Relaxed structures from a DFT study of an adlayer of (CH3)3CN on Si-terminated Mo3Si(110)

They can include metastable forms and reference structures, such as a clean host or a free molecule. Learned potentials proposed many of the starting structures, and made any amorphous part.

A slab (C8H18Mo72N2Si36), relaxed in rev-vdW-DF2 with the first 48 atoms held:
136
Lattice="14.6733 0 0 -4.8911 13.8341 0 0 0 25" pbc="T T F"
Si 7.337 0 6
Si 3.261 1.153 6
Si -0.815 2.306 6
Si 9.782 3.459 6
Si 5.706 4.611 6
Si 1.63 5.764 6
Si -2.446 6.917 6
Si 8.152 8.07 6
Si 4.076 9.223 6
Si 0 10.376 6
Si -4.076 11.528 6
Si 6.522 12.681 6
Mo 0.815 0.288 6.865
Mo 9.782 0.865 6.865
Mo 7.337 2.594 6.865
Mo 1.63 3.17 6.865
Mo -0.815 4.9 6.865
Mo 8.152 5.476 6.865
Mo 5.706 7.205 6.865
Mo 0 7.782 6.865
Mo -2.446 9.511 6.865
Mo 6.521 10.087 6.865
Mo 4.076 11.817 6.865
Mo -1.63 12.393 6.865
Mo 5.299 0.576 7.729
Mo 12.635 0.576 7.729
Mo 4.484 2.882 7.729
Mo 11.82 2.882 7.729
Mo 3.668 5.188 7.729
Mo 11.005 5.188 7.729
Mo 2.853 7.493 7.729
Mo 10.19 7.493 7.729
Mo 2.038 9.799 7.729
Mo 9.375 9.799 7.729
Mo 1.223 12.105 7.729
Mo 8.559 12.105 7.729
Mo 8.152 0.288 8.594
Mo 2.446 0.865 8.594
Mo 0 2.594 8.594
Mo 8.967 3.17 8.594
Mo 6.522 4.9 8.594
Mo 0.815 5.476 8.594
Mo -1.63 7.205 8.594
Mo 7.337 7.782 8.594
Mo 4.891 9.511 8.594
Mo -0.815 10.087 8.594
Mo -3.261 11.817 8.594
Mo 5.706 12.393 8.594
Si 0.011 0.006 9.434
Si 10.586 1.146 9.434
Si 6.528 2.311 9.444
Si 2.439 3.443 9.441
Si -1.609 4.614 9.437
Si 8.959 5.764 9.427
Si 4.906 6.926 9.439
Si 0.8 8.061 9.439
Si -3.252 9.223 9.427
Si 7.316 10.373 9.437
Si 3.267 11.544 9.441
Si -0.822 12.676 9.445
Mo 4.173 1.458 10.311
Mo 12.951 1.982 10.322
Mo 10.7 3.785 10.315
Mo 4.799 4.281 10.343
Mo 2.542 6.06 10.314
Mo 11.321 6.595 10.325
Mo 9.058 8.392 10.325
Mo 3.164 8.927 10.314
Mo 0.907 10.706 10.343
Mo 9.68 11.201 10.315
Mo 7.429 13.005 10.322
Mo 1.534 13.53 10.311
Mo 8.565 1.761 11.142
Mo 7.753 4.059 11.141
Mo -2.047 10.928 11.141
Mo -2.859 13.226 11.142
Mo 1.239 1.724 11.159
Mo 0.427 4.021 11.181
Mo -0.399 6.315 11.163
Mo 6.953 6.387 11.158
Mo -1.246 8.6 11.159
Mo 6.106 8.672 11.163
Mo 5.28 10.966 11.181
Mo 4.467 13.263 11.159
Mo 11.334 1.423 12.106
Mo 12.304 4.335 12.113
Mo 9.7 6.034 12.107
Mo 4.14 6.704 12.078
Mo 1.566 8.283 12.078
Mo 10.679 8.953 12.107
Mo 8.076 10.652 12.113
Mo 9.045 13.564 12.106
Mo 5.769 2.1 12.155
Mo 3.251 3.646 12.194
Mo 2.456 11.34 12.193
Mo -0.061 12.887 12.157
Si 7.295 0.105 12.667
Si 3.302 1.048 12.667
Si 13.788 2.267 12.692
Si 9.856 3.495 12.686
Si 5.704 4.729 12.677
Si 1.742 5.75 12.699
Si 12.142 6.862 12.699
Si 8.237 8.125 12.699
Si 3.965 9.237 12.699
Si 0.001 10.259 12.676
Si 10.523 11.492 12.686
Si 6.592 12.72 12.692
N 4.973 3.448 13.662
N 0.737 11.536 13.663
H 6.885 2.327 15.184
C 5.008 3.438 15.157
H 7.09 4.097 15.232
H -1.403 11.005 15.24
C 0.712 11.545 15.158
H -1.099 12.76 15.205
H 4.523 1.32 15.323
H 5.062 5.617 15.332
H 0.528 9.374 15.34
H 2.21 9.967 15.347
H 1.323 13.632 15.327
H 3.104 2.399 15.4
H 3.421 4.921 15.368
H 2.675 12.469 15.388
C 6.469 3.261 15.595
C -0.734 11.801 15.606
C 4.159 2.287 15.699
C 4.46 4.766 15.694
C 1.187 10.187 15.689
C 1.631 12.643 15.696
H 6.542 3.229 16.692
H -0.798 11.829 16.704
H 4.206 2.272 16.799
H 4.488 4.771 16.794
H 1.177 10.185 16.789
H 1.594 12.657 16.796

A slab (C8H18Mo72N2Si36), relaxed in rev-vdW-DF2 with the first 48 atoms held:
136
Lattice="14.6733 0 0 -4.8911 13.8341 0 0 0 25" pbc="T T F"
Si 7.337 0 6
Si 3.261 1.153 6
Si -0.815 2.306 6
Si 9.782 3.459 6
Si 5.706 4.611 6
Si 1.63 5.764 6
Si -2.446 6.917 6
Si 8.152 8.07 6
Si 4.076 9.223 6
Si 0 10.376 6
Si -4.076 11.528 6
Si 6.522 12.681 6
Mo 0.815 0.288 6.865
Mo 9.782 0.865 6.865
Mo 7.337 2.594 6.865
Mo 1.63 3.17 6.865
Mo -0.815 4.9 6.865
Mo 8.152 5.476 6.865
Mo 5.706 7.205 6.865
Mo 0 7.782 6.865
Mo -2.446 9.511 6.865
Mo 6.521 10.087 6.865
Mo 4.076 11.817 6.865
Mo -1.63 12.393 6.865
Mo 5.299 0.576 7.729
Mo 12.635 0.576 7.729
Mo 4.484 2.882 7.729
Mo 11.82 2.882 7.729
Mo 3.668 5.188 7.729
Mo 11.005 5.188 7.729
Mo 2.853 7.493 7.729
Mo 10.19 7.493 7.729
Mo 2.038 9.799 7.729
Mo 9.375 9.799 7.729
Mo 1.223 12.105 7.729
Mo 8.559 12.105 7.729
Mo 8.152 0.288 8.594
Mo 2.446 0.865 8.594
Mo 0 2.594 8.594
Mo 8.967 3.17 8.594
Mo 6.522 4.9 8.594
Mo 0.815 5.476 8.594
Mo -1.63 7.205 8.594
Mo 7.337 7.782 8.594
Mo 4.891 9.511 8.594
Mo -0.815 10.087 8.594
Mo -3.261 11.817 8.594
Mo 5.706 12.393 8.594
Si 0.006 0.015 9.441
Si 10.591 1.147 9.444
Si 6.533 2.312 9.434
Si 2.435 3.452 9.434
Si -1.624 4.617 9.445
Si 8.961 5.749 9.441
Si 4.912 6.92 9.437
Si 0.807 8.07 9.427
Si -3.245 9.231 9.439
Si 7.322 10.367 9.439
Si 3.269 11.529 9.427
Si -0.836 12.679 9.437
Mo 4.168 1.476 10.322
Mo 12.946 2.001 10.311
Mo 10.694 3.763 10.312
Mo 4.799 4.288 10.322
Mo 2.548 6.091 10.315
Mo 11.321 6.586 10.343
Mo 9.064 8.366 10.314
Mo 3.17 8.901 10.325
Mo 0.907 10.697 10.325
Mo 9.686 11.233 10.314
Mo 7.429 13.012 10.343
Mo 1.528 13.507 10.315
Mo 8.554 1.697 11.142
Mo 0.413 4.067 11.143
Mo -0.398 6.364 11.141
Mo 4.475 13.234 11.141
Mo 1.207 1.734 11.159
Mo 7.761 4.03 11.159
Mo 6.948 6.327 11.181
Mo 6.122 8.621 11.163
Mo -1.199 8.693 11.158
Mo 5.275 10.906 11.159
Mo -2.046 10.977 11.163
Mo -2.872 13.271 11.181
Mo 5.785 2.035 12.106
Mo 3.183 3.729 12.106
Mo 4.152 6.641 12.113
Mo 1.549 8.339 12.107
Mo 10.662 9.01 12.077
Mo 8.088 10.588 12.078
Mo 2.528 11.259 12.107
Mo -0.076 12.958 12.113
Mo 11.35 1.358 12.155
Mo 12.288 4.405 12.157
Mo 9.772 5.953 12.193
Mo 8.977 13.647 12.194
Si 3.331 1.192 12.692
Si 13.817 2.41 12.668
Si 9.824 3.353 12.668
Si 5.636 4.572 12.692
Si 1.704 5.801 12.686
Si -2.446 7.034 12.675
Si 8.263 8.055 12.699
Si 3.99 9.168 12.699
Si 0.086 10.431 12.699
Si 10.486 11.543 12.699
Si 6.525 12.563 12.677
Si 2.372 13.797 12.686
N 12.148 0.01 13.662
N 11.492 5.758 13.662
C 12.115 0.018 15.156
H 10.211 1.083 15.184
H -1.366 4.51 15.208
C 11.514 5.751 15.157
H -1.038 6.261 15.243
H 5.159 13.142 15.232
H 12.551 2.147 15.319
H 10.869 3.674 15.331
H 10.042 7.354 15.341
H 11.735 7.919 15.338
H 7.226 11.673 15.329
H 13.993 1.1 15.405
H 9.537 4.86 15.384
H 8.848 12.41 15.367
C 10.65 0.159 15.594
C -1.718 5.474 15.608
C 12.935 1.19 15.698
C 10.576 4.669 15.696
C 11.06 7.118 15.686
C 7.805 12.539 15.692
H 10.576 0.19 16.692
H -1.656 5.446 16.706
H 12.883 1.206 16.798
H 10.61 4.658 16.796
H 11.067 7.122 16.786
H 7.777 12.532 16.792

A slab (C12H27Mo72N3Si36), relaxed in rev-vdW-DF2 with the first 48 atoms held:
150
Lattice="14.6733 0 0 -4.8911 13.8341 0 0 0 25" pbc="T T F"
Si 7.337 0 6
Si 3.261 1.153 6
Si -0.815 2.306 6
Si 9.782 3.459 6
Si 5.706 4.611 6
Si 1.63 5.764 6
Si -2.446 6.917 6
Si 8.152 8.07 6
Si 4.076 9.223 6
Si 0 10.376 6
Si -4.076 11.528 6
Si 6.522 12.681 6
Mo 0.815 0.288 6.865
Mo 9.782 0.865 6.865
Mo 7.337 2.594 6.865
Mo 1.63 3.17 6.865
Mo -0.815 4.9 6.865
Mo 8.152 5.476 6.865
Mo 5.706 7.205 6.865
Mo 0 7.782 6.865
Mo -2.446 9.511 6.865
Mo 6.521 10.087 6.865
Mo 4.076 11.817 6.865
Mo -1.63 12.393 6.865
Mo 5.299 0.576 7.729
Mo 12.635 0.576 7.729
Mo 4.484 2.882 7.729
Mo 11.82 2.882 7.729
Mo 3.668 5.188 7.729
Mo 11.005 5.188 7.729
Mo 2.853 7.493 7.729
Mo 10.19 7.493 7.729
Mo 2.038 9.799 7.729
Mo 9.375 9.799 7.729
Mo 1.223 12.105 7.729
Mo 8.559 12.105 7.729
Mo 8.152 0.288 8.594
Mo 2.446 0.865 8.594
Mo 0 2.594 8.594
Mo 8.967 3.17 8.594
Mo 6.522 4.9 8.594
Mo 0.815 5.476 8.594
Mo -1.63 7.205 8.594
Mo 7.337 7.782 8.594
Mo 4.891 9.511 8.594
Mo -0.815 10.087 8.594
Mo -3.261 11.817 8.594
Mo 5.706 12.393 8.594
Si 0.006 0.017 9.438
Si 6.535 2.307 9.434
Si 2.435 3.457 9.435
Si 8.967 5.747 9.437
Si 4.915 6.921 9.44
Si 0.809 8.076 9.429
Si -3.248 9.226 9.428
Si 7.326 10.369 9.431
Si 3.264 11.525 9.44
Si -0.835 12.682 9.436
Si 10.588 1.145 9.451
Si -1.62 4.62 9.451
Mo 4.17 1.475 10.319
Mo 12.947 2.002 10.312
Mo 10.697 3.759 10.314
Mo 4.801 4.283 10.32
Mo 2.532 6.108 10.312
Mo 11.324 6.584 10.345
Mo 9.066 8.363 10.314
Mo 0.9 10.698 10.318
Mo 9.681 11.234 10.313
Mo 7.427 13.012 10.342
Mo 1.536 13.497 10.314
Mo 3.17 8.907 10.353
Mo 8.553 1.682 11.149
Mo 0.421 4.072 11.146
Mo -1.194 8.689 11.146
Mo -2.077 10.981 11.132
Mo 1.208 1.743 11.159
Mo 7.773 4.014 11.159
Mo 6.967 6.307 11.179
Mo -0.383 6.372 11.16
Mo 6.172 8.609 11.155
Mo 5.289 10.899 11.152
Mo 4.466 13.215 11.158
Mo -2.877 13.28 11.178
Mo 5.793 2.017 12.102
Mo 3.187 3.734 12.106
Mo 4.177 6.601 12.085
Mo 10.671 9.013 12.072
Mo 8.092 10.582 12.074
Mo -0.078 12.956 12.111
Mo 11.358 1.351 12.16
Mo 12.297 4.407 12.158
Mo 9.783 5.939 12.2
Mo 1.566 8.422 12.192
Mo 2.537 11.202 12.16
Mo 8.981 13.644 12.188
Si 3.332 1.19 12.69
Si -0.854 2.412 12.666
Si 9.831 3.344 12.671
Si 5.655 4.545 12.693
Si 1.72 5.825 12.694
Si -2.444 7.036 12.676
Si 8.291 8.041 12.705
Si 4.146 9.093 12.695
Si -0.032 10.468 12.656
Si 10.489 11.546 12.698
Si 6.527 12.557 12.679
Si 2.373 13.754 12.707
N 11.504 5.755 13.667
N 2.769 9.654 13.668
N 7.272 13.832 13.664
C 12.169 0.009 15.159
H -1.202 4.723 15.176
C 11.547 5.75 15.16
H -1.075 6.5 15.225
C 2.761 9.681 15.161
H 3.663 11.659 15.199
H 14.185 0.822 15.347
H 10.44 1.333 15.259
H 12.9 2.06 15.323
H 11.16 3.615 15.329
H 4.032 7.911 15.346
H 11.506 7.93 15.327
H 4.845 10.322 15.271
H 1.17 11.166 15.322
H 8.691 12.185 15.32
H 5.138 13.436 15.263
H 9.694 4.628 15.414
H 9.898 7.164 15.38
H 2.286 7.562 15.374
H 0.599 9.474 15.362
H 6.979 11.686 15.351
C 10.75 0.346 15.636
C -1.656 5.637 15.591
C 3.853 10.658 15.617
C 13.16 1.053 15.68
C 10.753 4.564 15.709
C 10.946 7.055 15.698
C 3.055 8.277 15.704
C 1.404 10.154 15.685
C 7.689 12.461 15.684
H 10.703 0.355 16.735
H -1.577 5.606 16.688
H 3.877 10.733 16.715
H 13.148 1.063 16.781
H 10.807 4.551 16.808
H 10.983 7.065 16.798
H 3.074 8.291 16.804
H 1.417 10.172 16.785
H 7.703 12.461 16.785

A slab (C12H27Mo72N3Si36), relaxed in rev-vdW-DF2 with the first 48 atoms held:
150
Lattice="14.6733 0 0 -4.8911 13.8341 0 0 0 25" pbc="T T F"
Si 7.337 0 6
Si 3.261 1.153 6
Si -0.815 2.306 6
Si 9.782 3.459 6
Si 5.706 4.611 6
Si 1.63 5.764 6
Si -2.446 6.917 6
Si 8.152 8.07 6
Si 4.076 9.223 6
Si 0 10.376 6
Si -4.076 11.528 6
Si 6.522 12.681 6
Mo 0.815 0.288 6.865
Mo 9.782 0.865 6.865
Mo 7.337 2.594 6.865
Mo 1.63 3.17 6.865
Mo -0.815 4.9 6.865
Mo 8.152 5.476 6.865
Mo 5.706 7.205 6.865
Mo 0 7.782 6.865
Mo -2.446 9.511 6.865
Mo 6.521 10.087 6.865
Mo 4.076 11.817 6.865
Mo -1.63 12.393 6.865
Mo 5.299 0.576 7.729
Mo 12.635 0.576 7.729
Mo 4.484 2.882 7.729
Mo 11.82 2.882 7.729
Mo 3.668 5.188 7.729
Mo 11.005 5.188 7.729
Mo 2.853 7.493 7.729
Mo 10.19 7.493 7.729
Mo 2.038 9.799 7.729
Mo 9.375 9.799 7.729
Mo 1.223 12.105 7.729
Mo 8.559 12.105 7.729
Mo 8.152 0.288 8.594
Mo 2.446 0.865 8.594
Mo 0 2.594 8.594
Mo 8.967 3.17 8.594
Mo 6.522 4.9 8.594
Mo 0.815 5.476 8.594
Mo -1.63 7.205 8.594
Mo 7.337 7.782 8.594
Mo 4.891 9.511 8.594
Mo -0.815 10.087 8.594
Mo -3.261 11.817 8.594
Mo 5.706 12.393 8.594
Si 0.006 0.017 9.438
Si 6.535 2.307 9.433
Si 2.435 3.457 9.435
Si 8.966 5.747 9.437
Si 4.915 6.921 9.44
Si 0.809 8.076 9.429
Si -3.248 9.226 9.429
Si 7.326 10.369 9.431
Si 3.264 11.525 9.441
Si -0.835 12.682 9.436
Si 10.588 1.144 9.45
Si -1.62 4.62 9.451
Mo 4.17 1.474 10.319
Mo 12.947 2.002 10.311
Mo 10.696 3.759 10.313
Mo 4.801 4.283 10.32
Mo 2.532 6.108 10.312
Mo 11.324 6.584 10.345
Mo 9.065 8.363 10.314
Mo 0.9 10.698 10.318
Mo 9.681 11.235 10.313
Mo 7.427 13.012 10.343
Mo 1.536 13.496 10.314
Mo 3.17 8.907 10.353
Mo 8.553 1.682 11.148
Mo 0.421 4.072 11.146
Mo -1.193 8.688 11.147
Mo -2.078 10.98 11.133
Mo 1.208 1.743 11.159
Mo 7.773 4.014 11.159
Mo 6.967 6.307 11.179
Mo -0.383 6.372 11.16
Mo 6.172 8.608 11.155
Mo 5.289 10.899 11.152
Mo 4.465 13.214 11.158
Mo -2.877 13.28 11.178
Mo 5.794 2.017 12.101
Mo 3.187 3.734 12.106
Mo 4.177 6.601 12.084
Mo 10.671 9.013 12.072
Mo 8.092 10.582 12.075
Mo -0.078 12.956 12.11
Mo 11.355 1.351 12.157
Mo 12.296 4.405 12.158
Mo 9.783 5.94 12.199
Mo 1.567 8.42 12.191
Mo 2.534 11.201 12.163
Mo 8.979 13.645 12.19
Si 3.332 1.19 12.69
Si 13.82 2.411 12.665
Si 9.831 3.344 12.67
Si 5.655 4.545 12.693
Si 1.72 5.824 12.694
Si -2.443 7.035 12.676
Si 8.291 8.042 12.706
Si 4.147 9.094 12.695
Si -0.032 10.469 12.655
Si 10.488 11.546 12.698
Si 6.527 12.556 12.68
Si 2.372 13.754 12.707
N 12.155 0.003 13.664
N 11.505 5.755 13.668
N 2.769 9.649 13.668
C 12.144 0.022 15.158
H 10.371 1.29 15.227
H -1.262 4.618 15.185
C 11.545 5.748 15.161
H -1.04 6.385 15.226
C 2.756 9.668 15.163
H 3.552 11.691 15.223
H 5.126 13.381 15.244
H 12.799 2.097 15.318
H 11.042 3.635 15.333
H 11.626 7.925 15.338
H 4.116 7.966 15.349
H 4.803 10.416 15.271
H 1.092 11.07 15.329
H 8.718 12.248 15.347
H 14.128 0.906 15.366
H 9.633 4.727 15.406
H 9.976 7.251 15.371
H 2.391 7.525 15.36
H 0.606 9.351 15.351
H 7.024 11.691 15.353
C 10.709 0.317 15.617
C -1.668 5.557 15.595
C 3.797 10.695 15.626
C 13.092 1.102 15.685
C 10.686 4.606 15.707
C 11.013 7.082 15.699
C 3.118 8.278 15.7
C 1.374 10.068 15.684
C 7.702 12.491 15.695
H 10.65 0.335 16.716
H -1.591 5.527 16.692
H 3.823 10.756 16.725
H 13.065 1.118 16.785
H 10.732 4.593 16.807
H 11.04 7.085 16.799
H 3.127 8.287 16.8
H 1.381 10.079 16.784
H 7.699 12.494 16.795

A slab (C12H27Mo72N3Si36), relaxed in rev-vdW-DF2 with the first 48 atoms held:
150
Lattice="14.6733 0 0 -4.8911 13.8341 0 0 0 25" pbc="T T F"
Si 7.337 0 6
Si 3.261 1.153 6
Si -0.815 2.306 6
Si 9.782 3.459 6
Si 5.706 4.611 6
Si 1.63 5.764 6
Si -2.446 6.917 6
Si 8.152 8.07 6
Si 4.076 9.223 6
Si 0 10.376 6
Si -4.076 11.528 6
Si 6.522 12.681 6
Mo 0.815 0.288 6.865
Mo 9.782 0.865 6.865
Mo 7.337 2.594 6.865
Mo 1.63 3.17 6.865
Mo -0.815 4.9 6.865
Mo 8.152 5.476 6.865
Mo 5.706 7.205 6.865
Mo 0 7.782 6.865
Mo -2.446 9.511 6.865
Mo 6.521 10.087 6.865
Mo 4.076 11.817 6.865
Mo -1.63 12.393 6.865
Mo 5.299 0.576 7.729
Mo 12.635 0.576 7.729
Mo 4.484 2.882 7.729
Mo 11.82 2.882 7.729
Mo 3.668 5.188 7.729
Mo 11.005 5.188 7.729
Mo 2.853 7.493 7.729
Mo 10.19 7.493 7.729
Mo 2.038 9.799 7.729
Mo 9.375 9.799 7.729
Mo 1.223 12.105 7.729
Mo 8.559 12.105 7.729
Mo 8.152 0.288 8.594
Mo 2.446 0.865 8.594
Mo 0 2.594 8.594
Mo 8.967 3.17 8.594
Mo 6.522 4.9 8.594
Mo 0.815 5.476 8.594
Mo -1.63 7.205 8.594
Mo 7.337 7.782 8.594
Mo 4.891 9.511 8.594
Mo -0.815 10.087 8.594
Mo -3.261 11.817 8.594
Mo 5.706 12.393 8.594
Si 0.002 0.005 9.444
Si 10.594 1.141 9.441
Si 2.448 3.446 9.434
Si -1.606 4.614 9.439
Si 8.963 5.761 9.429
Si 4.907 6.924 9.437
Si 0.801 8.065 9.434
Si -3.254 9.228 9.426
Si 7.317 10.371 9.436
Si 3.259 11.547 9.432
Si 6.535 2.312 9.45
Si -0.825 12.678 9.45
Mo 4.174 1.458 10.311
Mo 12.956 1.977 10.35
Mo 10.698 3.76 10.313
Mo 4.807 4.281 10.348
Mo 2.543 6.058 10.316
Mo 11.319 6.601 10.324
Mo 9.059 8.394 10.321
Mo 3.16 8.925 10.31
Mo 0.903 10.711 10.344
Mo 9.677 11.214 10.313
Mo 7.424 12.998 10.318
Mo 1.532 13.535 10.313
Mo 1.249 1.74 11.14
Mo 7.764 4.058 11.148
Mo -2.059 10.94 11.144
Mo 5.254 10.944 11.149
Mo 4.467 13.268 11.15
Mo 8.582 1.765 11.165
Mo 0.461 4.061 11.177
Mo -0.397 6.341 11.158
Mo 6.961 6.381 11.16
Mo -1.247 8.62 11.155
Mo 6.107 8.663 11.159
Mo -2.879 13.234 11.155
Mo 12.301 4.384 12.082
Mo 9.707 6.031 12.108
Mo 4.152 6.708 12.076
Mo 1.562 8.298 12.078
Mo 10.674 8.974 12.102
Mo 8.069 10.655 12.111
Mo 9.028 13.62 12.149
Mo 11.403 1.363 12.199
Mo 5.763 2.1 12.16
Mo 3.254 3.656 12.19
Mo 2.454 11.345 12.191
Mo -0.064 12.898 12.157
Si 7.297 0.108 12.669
Si 3.296 1.055 12.668
Si -0.807 2.418 12.681
Si 9.889 3.482 12.697
Si 5.711 4.73 12.681
Si 1.757 5.78 12.707
Si 12.139 6.896 12.702
Si 8.238 8.129 12.698
Si 3.963 9.239 12.696
Si -0.003 10.273 12.679
Si 10.497 11.526 12.705
Si 6.52 12.62 12.654
N 13.143 1.132 13.662
N 4.969 3.456 13.668
N 0.732 11.549 13.666
H 0.516 0.203 15.136
C 13.199 1.1 15.155
H 0.522 1.985 15.218
H 6.804 2.24 15.212
C 4.989 3.45 15.162
H -1.375 10.88 15.238
C 0.701 11.556 15.159
H -1.185 12.652 15.191
H 4.379 1.361 15.332
H 13.009 3.268 15.347
H 7.103 3.995 15.251
H 3.488 5.024 15.347
H 5.167 5.622 15.342
H 0.665 9.377 15.335
H 8.079 12.77 15.309
H 1.173 13.678 15.323
H 11.46 2.392 15.412
H 3.029 2.526 15.387
H 2.301 10.085 15.363
H 2.597 12.606 15.404
H 6.543 13.676 15.401
C 0.005 1.077 15.571
C 6.435 3.196 15.614
C -0.761 11.721 15.601
C 4.071 2.351 15.7
C 12.517 2.353 15.716
C 4.51 4.807 15.691
C 1.262 10.233 15.694
C 1.542 12.714 15.702
C 7.605 13.686 15.692
H 0.097 1.032 16.667
H 6.496 3.167 16.713
H -0.832 11.752 16.698
H 4.105 2.339 16.8
H 12.568 2.354 16.816
H 4.519 4.81 16.792
H 1.239 10.227 16.795
H 1.493 12.729 16.802
H 7.66 13.673 16.791

A slab (C12H27Mo72N3Si36), relaxed in rev-vdW-DF2 with the first 48 atoms held:
150
Lattice="14.6733 0 0 -4.8911 13.8341 0 0 0 25" pbc="T T F"
Si 7.337 0 6
Si 3.261 1.153 6
Si -0.815 2.306 6
Si 9.782 3.459 6
Si 5.706 4.611 6
Si 1.63 5.764 6
Si -2.446 6.917 6
Si 8.152 8.07 6
Si 4.076 9.223 6
Si 0 10.376 6
Si -4.076 11.528 6
Si 6.522 12.681 6
Mo 0.815 0.288 6.865
Mo 9.782 0.865 6.865
Mo 7.337 2.594 6.865
Mo 1.63 3.17 6.865
Mo -0.815 4.9 6.865
Mo 8.152 5.476 6.865
Mo 5.706 7.205 6.865
Mo 0 7.782 6.865
Mo -2.446 9.511 6.865
Mo 6.521 10.087 6.865
Mo 4.076 11.817 6.865
Mo -1.63 12.393 6.865
Mo 5.299 0.576 7.729
Mo 12.635 0.576 7.729
Mo 4.484 2.882 7.729
Mo 11.82 2.882 7.729
Mo 3.668 5.188 7.729
Mo 11.005 5.188 7.729
Mo 2.853 7.493 7.729
Mo 10.19 7.493 7.729
Mo 2.038 9.799 7.729
Mo 9.375 9.799 7.729
Mo 1.223 12.105 7.729
Mo 8.559 12.105 7.729
Mo 8.152 0.288 8.594
Mo 2.446 0.865 8.594
Mo 0 2.594 8.594
Mo 8.967 3.17 8.594
Mo 6.522 4.9 8.594
Mo 0.815 5.476 8.594
Mo -1.63 7.205 8.594
Mo 7.337 7.782 8.594
Mo 4.891 9.511 8.594
Mo -0.815 10.087 8.594
Mo -3.261 11.817 8.594
Mo 5.706 12.393 8.594
Si 10.598 1.145 9.434
Si 6.548 2.316 9.449
Si 2.447 3.45 9.425
Si -1.611 4.614 9.434
Si 8.956 5.763 9.438
Si 4.901 6.919 9.424
Si 0.802 8.07 9.426
Si -3.26 9.226 9.444
Si 7.316 10.371 9.441
Si 3.26 11.543 9.431
Si -0.83 12.676 9.46
Si -4.877 13.832 9.451
Mo 4.178 1.461 10.316
Mo 12.96 1.966 10.347
Mo 10.681 3.777 10.314
Mo 4.807 4.284 10.321
Mo 2.548 6.079 10.32
Mo 11.314 6.609 10.346
Mo 9.049 8.394 10.311
Mo 3.157 8.924 10.313
Mo 0.9 10.71 10.349
Mo 9.692 11.206 10.311
Mo 7.429 12.993 10.312
Mo 1.54 13.524 10.314
Mo 1.255 1.718 11.147
Mo 0.458 4.037 11.147
Mo -0.359 6.327 11.143
Mo -1.241 8.618 11.148
Mo 6.071 8.64 11.133
Mo 4.487 13.267 11.143
Mo 8.611 1.762 11.159
Mo 7.772 4.053 11.187
Mo 6.936 6.338 11.154
Mo -2.07 10.927 11.167
Mo 5.251 10.935 11.151
Mo -2.856 13.243 11.196
Mo 12.331 4.341 12.049
Mo 5.785 2.041 12.111
Mo 3.205 3.698 12.106
Mo 4.163 6.664 12.104
Mo 1.56 8.294 12.076
Mo 8.078 10.637 12.104
Mo 11.411 1.357 12.196
Mo 9.722 6.105 12.192
Mo 10.661 8.91 12.16
Mo 2.455 11.329 12.193
Mo -0.05 12.894 12.158
Mo 9.025 13.594 12.151
Si 7.333 0.075 12.646
Si 8.107 8.136 12.648
Si 6.532 12.605 12.649
Si 3.366 1.146 12.708
Si -0.785 2.387 12.685
Si 9.909 3.499 12.71
Si 5.641 4.582 12.692
Si 1.751 5.773 12.702
Si -2.379 6.822 12.688
Si 3.967 9.213 12.696
Si -0.004 10.262 12.689
Si 10.5 11.482 12.724
N 13.151 1.112 13.667
N 10.919 7.359 13.668
N 0.731 11.549 13.667
H 0.477 0.091 15.15
C 13.202 1.073 15.159
H 0.563 1.871 15.229
C 10.905 7.381 15.161
H -3.107 9.452 15.231
H -1.407 11.045 15.223
C 0.704 11.598 15.16
H -1.114 12.802 15.207
H 10.689 5.217 15.349
H -1.774 8.262 15.26
H 9.155 8.673 15.327
H 7.995 12.754 15.309
H 1.246 13.708 15.303
H 11.518 2.438 15.408
H 13.106 3.244 15.359
H 12.379 5.781 15.36
H 8.78 6.926 15.351
H 0.569 9.43 15.388
H 2.236 10.059 15.387
H 2.639 12.588 15.363
H 6.495 13.72 15.393
C 0.004 0.988 15.581
C -2.794 8.472 15.625
C -0.747 11.841 15.601
C 12.57 2.351 15.722
C 11.357 6.018 15.7
C 9.5 7.691 15.682
C 1.208 10.264 15.723
C 1.592 12.732 15.677
C 7.555 13.687 15.691
H 0.089 0.94 16.677
H -2.764 8.527 16.724
H -0.818 11.859 16.699
H 12.612 2.347 16.821
H 11.354 6.023 16.801
H 9.506 7.704 16.783
H 1.194 10.285 16.823
H 1.562 12.754 16.777
H 7.603 13.672 16.79
